Relaxed structures: Fm-3m Pd(100) on Fm-3m Tl2PtCl6(100)

13 cells of Pd(100) on 2 of Tl2PtCl6(100), with [05-1] along [001]; the film is strained by −2.4% and −2.4% in the plane and +3.5% along its normal. The learned potential PET-MAD placed the film on the substrate, for up to three pairs of terminations. DFT then relaxed up to 6 Å on each side of the interface, with the rest of the substrate held and the rest of the film rigid, and the same atoms of each slab alone.

The interface (Cl48Pd78Pt8Tl16), relaxed in r2SCAN+rVV10:
150
Lattice="6.8572 6.8572 0 -6.8572 6.8572 0 0 0 44.8" pbc="T T F"
Cl 3.421 3.421 6.81
Cl 3.421 10.279 6.81
Tl -3.443 6.856 7.137
Tl 3.414 6.856 7.137
Pt -3.432 10.28 9.147
Pt 3.425 10.28 9.147
Cl -1.795 5.084 9.164
Cl 1.772 5.069 9.168
Cl 5.062 5.084 9.164
Cl -5.073 8.622 9.173
Cl -1.784 8.629 9.16
Cl 1.784 8.622 9.173
Cl 5.074 8.629 9.16
Cl 1.772 11.927 9.168
Cl -3.426 10.281 11.487
Cl 3.431 10.281 11.487
Tl 0.006 3.426 11.592
Tl 0.006 10.283 11.592
Tl -3.426 6.853 11.66
Cl -0.002 6.856 11.737
Tl 3.431 6.853 11.66
Cl 6.855 6.856 11.737
Pt 0 0 14.073
Cl -1.646 1.646 14.073
Cl 1.646 1.646 14.073
Cl -5.212 5.212 14.073
Cl -1.646 5.212 14.073
Cl 1.646 5.212 14.073
Cl 5.212 5.212 14.073
Pt 0 6.857 14.073
Cl -1.646 8.503 14.073
Cl 1.646 8.503 14.073
Cl 0 0 16.4
Cl 0 6.857 16.4
Tl 0 3.429 16.497
Tl -3.429 6.857 16.497
Tl 3.429 6.857 16.497
Tl 0 10.286 16.497
Cl -3.429 3.429 16.594
Cl 3.429 3.429 16.594
Cl -1.783 1.783 18.922
Cl 1.783 1.783 18.922
Pt -3.429 3.429 18.922
Pt 3.429 3.429 18.922
Cl -5.074 5.074 18.922
Cl -1.783 5.074 18.922
Cl 1.783 5.074 18.922
Cl 5.074 5.074 18.922
Cl -1.783 8.64 18.922
Cl 1.783 8.64 18.922
Tl -0.025 3.643 21.206
Tl 3.289 6.919 21.231
Cl -3.37 3.426 21.253
Cl -3.44 10.269 21.251
Cl -0.151 6.762 21.44
Tl -3.322 6.959 21.425
Tl -0.055 10.129 21.394
Cl 5.373 5.505 23.071
Cl 0.611 1.417 23.309
Cl -5.033 5.116 23.416
Cl 1.947 5.335 23.699
Cl 1.61 8.582 23.672
Pt 0.118 6.78 23.892
Cl -1.694 8.225 24.074
Cl -1.29 4.908 24.221
Pt 0.171 13.146 24.573
Tl 1.191 3.343 25.608
Tl 3.099 10.234 25.714
Cl 5.32 7.444 25.791
Cl -0.237 11.133 25.908
Cl -4.845 7.019 26.001
Cl 0.566 6.947 26.318
Pd 2.795 3.23 27.942
Pd 4.878 6.41 27.937
Pd 1.786 8.517 27.931
Pd 4.415 9.067 27.948
Pd -1.465 10.616 27.917
Pd 1.261 11.135 27.9
Pd 0.166 2.699 28.038
Pd -2.972 4.843 27.981
Pd -0.376 5.295 27.967
Pd 2.29 5.841 27.96
Pd -6.183 6.937 28.018
Pd -3.501 7.464 27.963
Pd -0.931 8.009 27.97
Pd -0.88 1.125 30.012
Pd -1.409 3.785 30.006
Pd 1.237 4.3 30.021
Pd 3.865 4.843 29.963
Pd -4.577 5.864 30.006
Pd -1.939 6.417 30.01
Pd 0.702 6.935 30.004
Pd 3.336 7.466 29.994
Pd -5.076 8.517 30.03
Pd -2.448 9.062 29.96
Pd 0.178 9.574 29.981
Pd 2.795 10.091 29.954
Pd -0.359 12.198 29.979
Pd 0.177 2.718 32.021
Pd 2.831 3.25 32.014
Pd -2.998 4.822 32.012
Pd -0.354 5.363 32.03
Pd 2.291 5.885 32.021
Pd 4.923 6.408 32.013
Pd -6.152 6.928 32.018
Pd -3.505 7.469 32.02
Pd -0.876 8.003 32.014
Pd 1.758 8.522 32.013
Pd 4.39 9.05 32.007
Pd -1.404 10.635 32.003
Pd 1.228 11.148 32.013
Pd -0.877 1.136 34.039
Pd -1.405 3.773 34.039
Pd 1.233 4.301 34.039
Pd 3.87 4.828 34.039
Pd -4.57 5.883 34.039
Pd -1.932 6.411 34.039
Pd 0.705 6.938 34.039
Pd 3.343 7.466 34.039
Pd -5.097 8.521 34.039
Pd -2.46 9.048 34.039
Pd 0.178 9.576 34.039
Pd 2.815 10.103 34.039
Pd -0.35 12.213 34.039
Pd 0.173 2.712 36.046
Pd 2.811 3.24 36.046
Pd -2.992 4.822 36.046
Pd -0.354 5.35 36.046
Pd 2.283 5.877 36.046
Pd 4.92 6.405 36.046
Pd -6.157 6.932 36.046
Pd -3.519 7.46 36.046
Pd -0.882 7.987 36.046
Pd 1.756 8.515 36.046
Pd 4.393 9.042 36.046
Pd -1.409 10.625 36.046
Pd 1.228 11.152 36.046
Pd -0.883 1.131 38.044
Pd -1.41 3.768 38.044
Pd 1.227 4.296 38.044
Pd 3.865 4.823 38.044
Pd -4.575 5.878 38.044
Pd -1.938 6.406 38.044
Pd 0.7 6.933 38.044
Pd 3.337 7.46 38.044
Pd -5.102 8.515 38.044
Pd -2.465 9.043 38.044
Pd 0.172 9.57 38.044
Pd 2.81 10.098 38.044
Pd -0.355 12.208 38.044

The strained slab of Fm-3m Pd(100) alone (Pd78), relaxed in r2SCAN+rVV10:
78
Lattice="6.8572 6.8572 0 -6.8572 6.8572 0 0 0 23.04" pbc="T T F"
Pd 0.174 2.718 6.484
Pd 2.81 3.247 6.482
Pd -2.993 4.83 6.483
Pd -0.354 5.356 6.482
Pd 2.285 5.884 6.482
Pd 4.924 6.412 6.482
Pd -6.152 6.939 6.483
Pd -3.515 7.468 6.482
Pd -0.877 7.995 6.482
Pd 1.759 8.522 6.482
Pd 4.395 9.05 6.483
Pd -1.41 10.631 6.482
Pd 1.227 11.158 6.484
Pd -0.88 1.137 8.481
Pd -1.409 3.775 8.481
Pd 1.229 4.301 8.481
Pd 3.866 4.829 8.481
Pd -4.573 5.884 8.481
Pd -1.935 6.412 8.48
Pd 0.703 6.938 8.48
Pd 3.34 7.466 8.481
Pd -5.1 8.522 8.482
Pd -2.463 9.049 8.481
Pd 0.174 9.576 8.481
Pd 2.811 10.104 8.482
Pd -0.354 12.213 8.481
Pd 0.174 2.72 10.496
Pd 2.812 3.247 10.497
Pd -2.991 4.829 10.496
Pd -0.354 5.357 10.496
Pd 2.284 5.884 10.496
Pd 4.922 6.412 10.496
Pd -6.155 6.939 10.496
Pd -3.517 7.467 10.496
Pd -0.88 7.994 10.496
Pd 1.757 8.521 10.496
Pd 4.394 9.049 10.496
Pd -1.409 10.631 10.496
Pd 1.228 11.159 10.496
Pd -0.881 1.137 12.518
Pd -1.408 3.774 12.518
Pd 1.229 4.301 12.518
Pd 3.866 4.829 12.518
Pd -4.573 5.884 12.518
Pd -1.936 6.412 12.518
Pd 0.701 6.939 12.518
Pd 3.339 7.466 12.518
Pd -5.101 8.521 12.518
Pd -2.463 9.049 12.518
Pd 0.174 9.576 12.518
Pd 2.811 10.104 12.518
Pd -0.353 12.214 12.518
Pd 0.169 2.713 14.525
Pd 2.807 3.24 14.525
Pd -2.995 4.823 14.525
Pd -0.358 5.35 14.525
Pd 2.279 5.878 14.525
Pd 4.917 6.405 14.525
Pd -6.16 6.933 14.525
Pd -3.523 7.46 14.525
Pd -0.886 7.988 14.525
Pd 1.752 8.515 14.525
Pd 4.389 9.043 14.525
Pd -1.413 10.625 14.525
Pd 1.225 11.153 14.525
Pd -0.886 1.131 16.522
Pd -1.414 3.769 16.522
Pd 1.224 4.296 16.522
Pd 3.861 4.824 16.522
Pd -4.579 5.879 16.522
Pd -1.941 6.406 16.522
Pd 0.696 6.934 16.522
Pd 3.333 7.461 16.522
Pd -5.106 8.516 16.522
Pd -2.469 9.044 16.522
Pd 0.169 9.571 16.522
Pd 2.806 10.099 16.522
Pd -0.359 12.209 16.522
